Relaxed structures from a DFT study of CH2 adsorbed on Si(100)-(2×1), with one H on each dimer atom

They can include metastable forms and reference structures, such as a clean host or a free molecule. Learned potentials proposed many of the starting structures, and made any amorphous part.

A slab (CH26Si56), relaxed in r2SCAN+rVV10 with the first 32 atoms held:
83
Lattice="10.8715 0 0 0 10.8715 0 0 0 27" pbc="T T F"
H 0.806 0.806 5.006
H 6.239 0.804 5
H 1.912 1.912 5.006
H 7.35 1.914 5
H 3.524 3.524 5.006
H 8.957 3.522 5
H 4.63 4.63 5.006
H 10.068 4.632 5
H 0.804 6.239 5
H 6.242 6.242 5.006
H 7.348 7.348 5.006
H 1.914 7.35 5
H 3.522 8.957 5
H 8.959 8.959 5.006
H 4.632 10.068 5
H 10.066 10.066 5.006
Si 0 0 5.928
Si 5.436 0 5.928
Si 2.718 2.718 5.928
Si 8.154 2.718 5.928
Si 0 5.436 5.928
Si 5.436 5.436 5.928
Si 2.718 8.154 5.928
Si 8.154 8.154 5.928
Si 4.077 1.359 7.287
Si 9.513 1.359 7.287
Si 1.359 4.077 7.287
Si 6.795 4.077 7.287
Si 4.077 6.795 7.287
Si 9.513 6.795 7.287
Si 1.359 9.513 7.287
Si 6.795 9.513 7.287
Si 5.464 2.69 8.646
Si 10.853 2.729 8.646
Si 8.178 5.41 8.639
Si 2.697 5.454 8.624
Si 0.017 8.142 8.643
Si 5.398 8.189 8.638
Si 2.737 10.853 8.646
Si 8.149 0.016 8.668
Si 1.369 1.361 9.938
Si 4.083 4.089 9.901
Si 6.792 6.811 9.887
Si 1.345 6.775 10.041
Si 9.566 9.538 9.974
Si 6.787 1.348 10.1
Si 9.507 4.058 10.074
Si 4.053 9.511 10.092
Si 2.704 2.765 11.22
Si 5.455 5.442 11.207
Si 8.129 8.176 11.208
Si 0.097 10.869 11.343
Si 10.852 5.442 11.45
Si 2.695 8.1 11.447
Si 5.393 0.01 11.506
Si 8.17 2.695 11.495
Si 3.996 1.531 12.715
Si 1.421 4.051 12.709
Si 6.735 4.161 12.697
Si 4.162 6.715 12.69
Si 9.354 6.821 12.663
Si 6.852 9.449 12.719
Si 9.62 1.28 12.77
Si 1.262 9.391 12.812
Si 4.959 3.283 13.912
Si 3.23 4.956 13.927
Si 7.617 5.929 13.931
Si 5.934 7.647 13.927
Si 10.246 8.551 13.906
Si 8.648 10.346 13.946
Si 0.461 2.341 14.002
H 3.214 9.584 14.34
C 2.208 10.018 14.335
Si 2.405 0.997 14.358
H 1.692 9.655 15.226
H 5.331 2.878 15.3
H 10.849 2.865 15.316
H 2.859 5.349 15.319
H 8.03 5.562 15.317
H 5.537 8.021 15.318
H 10.628 8.155 15.296
H 8.273 10.693 15.349
H 2.95 1.451 15.675

A slab (CH26Si56), relaxed in r2SCAN+rVV10 with the first 32 atoms held:
83
Lattice="10.8715 0 0 0 10.8715 0 0 0 27" pbc="T T F"
H 0.806 0.806 5.006
H 6.239 0.804 5
H 1.912 1.912 5.006
H 7.35 1.914 5
H 3.524 3.524 5.006
H 8.957 3.522 5
H 4.63 4.63 5.006
H 10.068 4.632 5
H 0.804 6.239 5
H 6.242 6.242 5.006
H 7.348 7.348 5.006
H 1.914 7.35 5
H 3.522 8.957 5
H 8.959 8.959 5.006
H 4.632 10.068 5
H 10.066 10.066 5.006
Si 0 0 5.928
Si 5.436 0 5.928
Si 2.718 2.718 5.928
Si 8.154 2.718 5.928
Si 0 5.436 5.928
Si 5.436 5.436 5.928
Si 2.718 8.154 5.928
Si 8.154 8.154 5.928
Si 4.077 1.359 7.287
Si 9.513 1.359 7.287
Si 1.359 4.077 7.287
Si 6.795 4.077 7.287
Si 4.077 6.795 7.287
Si 9.513 6.795 7.287
Si 1.359 9.513 7.287
Si 6.795 9.513 7.287
Si 8.13 0.024 8.643
Si 5.459 2.695 8.643
Si 10.849 2.741 8.644
Si 8.177 5.412 8.644
Si 2.695 5.46 8.643
Si 0.024 8.13 8.644
Si 5.413 8.177 8.644
Si 2.742 10.848 8.644
Si 1.358 1.358 9.918
Si 4.077 4.077 9.917
Si 6.796 6.796 9.918
Si 9.512 9.514 9.916
Si 6.795 1.36 10.085
Si 9.513 4.076 10.085
Si 1.36 6.795 10.085
Si 4.077 9.513 10.084
Si 10.87 -0.001 11.233
Si 2.717 2.718 11.232
Si 5.436 5.436 11.232
Si 8.155 8.157 11.233
Si 5.436 0 11.486
Si 8.154 2.718 11.486
Si 10.869 5.438 11.485
Si 2.716 8.157 11.485
Si 9.587 1.28 12.726
Si 3.999 1.435 12.724
Si 1.434 4 12.724
Si 6.718 4.154 12.725
Si 4.154 6.72 12.723
Si 9.443 6.882 12.725
Si 6.874 9.439 12.726
Si 1.272 9.583 12.726
Si 2.208 0.504 13.939
Si 0.507 2.209 13.942
Si 4.928 3.225 13.943
Si 3.225 4.929 13.94
Si 7.649 5.947 13.938
Si 5.945 7.648 13.941
Si 8.67 10.355 13.943
Si 10.376 8.648 13.98
H 2.588 0.133 15.336
H 0.132 2.587 15.338
H 5.303 2.849 15.339
H 2.848 5.307 15.335
H 8.022 5.571 15.335
H 5.568 8.023 15.337
H 8.288 10.737 15.337
H 0.759 7.383 15.714
C 10.862 8.16 15.735
H 10 7.773 16.281
H 0.387 9.019 16.279

A slab (CH26Si56), relaxed in r2SCAN+rVV10 with the first 32 atoms held:
83
Lattice="10.8715 0 0 0 10.8715 0 0 0 27" pbc="T T F"
H 0.806 0.806 5.006
H 6.239 0.804 5
H 1.912 1.912 5.006
H 7.35 1.914 5
H 3.524 3.524 5.006
H 8.957 3.522 5
H 4.63 4.63 5.006
H 10.068 4.632 5
H 0.804 6.239 5
H 6.242 6.242 5.006
H 7.348 7.348 5.006
H 1.914 7.35 5
H 3.522 8.957 5
H 8.959 8.959 5.006
H 4.632 10.068 5
H 10.066 10.066 5.006
Si 0 0 5.928
Si 5.436 0 5.928
Si 2.718 2.718 5.928
Si 8.154 2.718 5.928
Si 0 5.436 5.928
Si 5.436 5.436 5.928
Si 2.718 8.154 5.928
Si 8.154 8.154 5.928
Si 4.077 1.359 7.287
Si 9.513 1.359 7.287
Si 1.359 4.077 7.287
Si 6.795 4.077 7.287
Si 4.077 6.795 7.287
Si 9.513 6.795 7.287
Si 1.359 9.513 7.287
Si 6.795 9.513 7.287
Si 8.131 0.023 8.644
Si 5.46 2.695 8.644
Si 10.848 2.742 8.643
Si 8.177 5.413 8.643
Si 2.695 5.459 8.644
Si 0.024 8.13 8.644
Si 5.412 8.178 8.643
Si 2.741 10.848 8.643
Si 1.358 1.36 9.916
Si 4.076 4.076 9.918
Si 6.794 6.795 9.917
Si 9.514 9.513 9.918
Si 6.795 1.359 10.084
Si 9.512 4.077 10.084
Si 1.359 6.794 10.085
Si 4.077 9.512 10.084
Si 0 0.002 11.233
Si 2.715 2.718 11.233
Si 5.434 5.437 11.232
Si 8.153 8.155 11.232
Si 5.434 0.003 11.484
Si 8.154 2.719 11.485
Si -0.001 5.436 11.485
Si 2.715 8.156 11.485
Si 9.591 1.286 12.726
Si 3.989 1.429 12.725
Si 1.432 3.998 12.726
Si 6.716 4.154 12.724
Si 4.151 6.72 12.724
Si 9.436 6.873 12.725
Si 6.87 9.438 12.723
Si 1.289 9.6 12.725
Si 0.516 2.202 13.943
Si 4.925 3.222 13.937
Si 3.224 4.927 13.941
Si 7.646 5.943 13.943
Si 5.943 7.646 13.94
Si 10.368 8.665 13.937
Si 8.662 10.366 13.94
Si 2.222 0.495 13.979
H 0.133 2.585 15.337
H 5.304 2.851 15.334
H 2.85 5.303 15.337
H 8.021 5.567 15.339
H 5.566 8.023 15.337
H 10.738 8.287 15.335
H 8.285 10.74 15.337
C 2.713 0 15.732
H 3.481 10.095 15.707
H 3.113 0.856 16.279
H 1.852 10.482 16.277

A slab (CH26Si56), relaxed in r2SCAN+rVV10 with the first 32 atoms held:
83
Lattice="10.8715 0 0 0 10.8715 0 0 0 27" pbc="T T F"
H 0.806 0.806 5.006
H 6.239 0.804 5
H 1.912 1.912 5.006
H 7.35 1.914 5
H 3.524 3.524 5.006
H 8.957 3.522 5
H 4.63 4.63 5.006
H 10.068 4.632 5
H 0.804 6.239 5
H 6.242 6.242 5.006
H 7.348 7.348 5.006
H 1.914 7.35 5
H 3.522 8.957 5
H 8.959 8.959 5.006
H 4.632 10.068 5
H 10.066 10.066 5.006
Si 0 0 5.928
Si 5.436 0 5.928
Si 2.718 2.718 5.928
Si 8.154 2.718 5.928
Si 0 5.436 5.928
Si 5.436 5.436 5.928
Si 2.718 8.154 5.928
Si 8.154 8.154 5.928
Si 4.077 1.359 7.287
Si 9.513 1.359 7.287
Si 1.359 4.077 7.287
Si 6.795 4.077 7.287
Si 4.077 6.795 7.287
Si 9.513 6.795 7.287
Si 1.359 9.513 7.287
Si 6.795 9.513 7.287
Si 8.131 0.024 8.644
Si 5.46 2.695 8.643
Si 10.848 2.741 8.644
Si 8.177 5.413 8.644
Si 2.695 5.459 8.644
Si 0.024 8.13 8.643
Si 5.413 8.177 8.644
Si 2.741 10.849 8.644
Si 1.36 1.361 9.918
Si 4.078 4.077 9.916
Si 6.793 6.794 9.918
Si 9.513 9.513 9.917
Si 6.795 1.359 10.085
Si 9.512 4.077 10.084
Si 1.359 6.795 10.085
Si 4.077 9.513 10.084
Si 0.001 0 11.232
Si 2.72 2.719 11.233
Si 5.435 5.434 11.233
Si 8.154 8.153 11.232
Si 5.436 0 11.485
Si 8.154 2.719 11.486
Si 0.002 5.434 11.485
Si 2.72 8.152 11.485
Si 9.591 1.283 12.725
Si 4.003 1.438 12.726
Si 1.446 4.007 12.725
Si 6.716 4.152 12.726
Si 4.147 6.708 12.726
Si 9.436 6.87 12.723
Si 6.872 9.435 12.724
Si 1.284 9.59 12.724
Si 2.212 0.509 13.941
Si 0.511 2.215 13.938
Si 4.919 3.235 13.942
Si 7.645 5.943 13.942
Si 5.94 7.644 13.938
Si 10.364 8.662 13.94
Si 8.661 10.365 13.943
Si 3.212 4.941 13.98
H 2.587 0.133 15.338
H 0.132 2.586 15.335
H 5.3 2.853 15.337
H 8.022 5.568 15.338
H 5.569 8.023 15.335
H 10.742 8.284 15.336
H 8.286 10.74 15.339
C 2.723 5.423 15.736
H 1.949 6.193 15.718
H 2.333 4.558 16.276
H 3.582 5.813 16.284
